Relaxed structures from a DFT study of gaseous Ru(C6H6); name: (benzene)ruthenium

They can include metastable forms and fragments. An ion may have rearranged or come apart. Learned potentials proposed many of the starting structures.

The cation of Ru(C6H6) (6 C, 6 H and 1 Ru atoms, charge +1, doublet), relaxed in ωB97X-D3(BJ):
13
pbc="F F F"
Ru 0.111 -0.603 -1.424
C -1.119 -0.802 0.459
C 0.19 -1.231 0.739
C 1.287 -0.391 0.357
C 1.092 0.949 -0.11
C -0.216 1.376 -0.396
C -1.299 0.457 -0.203
H -1.977 -1.45 0.648
H 0.379 -2.224 1.154
H 2.307 -0.767 0.477
H 1.952 1.584 -0.33
H -0.403 2.354 -0.846
H -2.303 0.747 -0.525

The anion of Ru(C6H6) (6 C, 6 H and 1 Ru atoms, charge -1, quartet), relaxed in ωB97X-D3(BJ):
13
pbc="F F F"
Ru -0.828 0.255 1.31
C 1.123 0.808 0.38
C 0.069 1.377 -0.396
C -0.979 0.546 -0.894
C -0.974 -0.854 -0.616
C 0.08 -1.423 0.16
C 1.129 -0.592 0.657
H 1.914 1.447 0.78
H 0.053 2.452 -0.59
H -1.797 0.985 -1.472
H -1.788 -1.486 -0.979
H 0.074 -2.491 0.391
H 1.925 -1.024 1.268
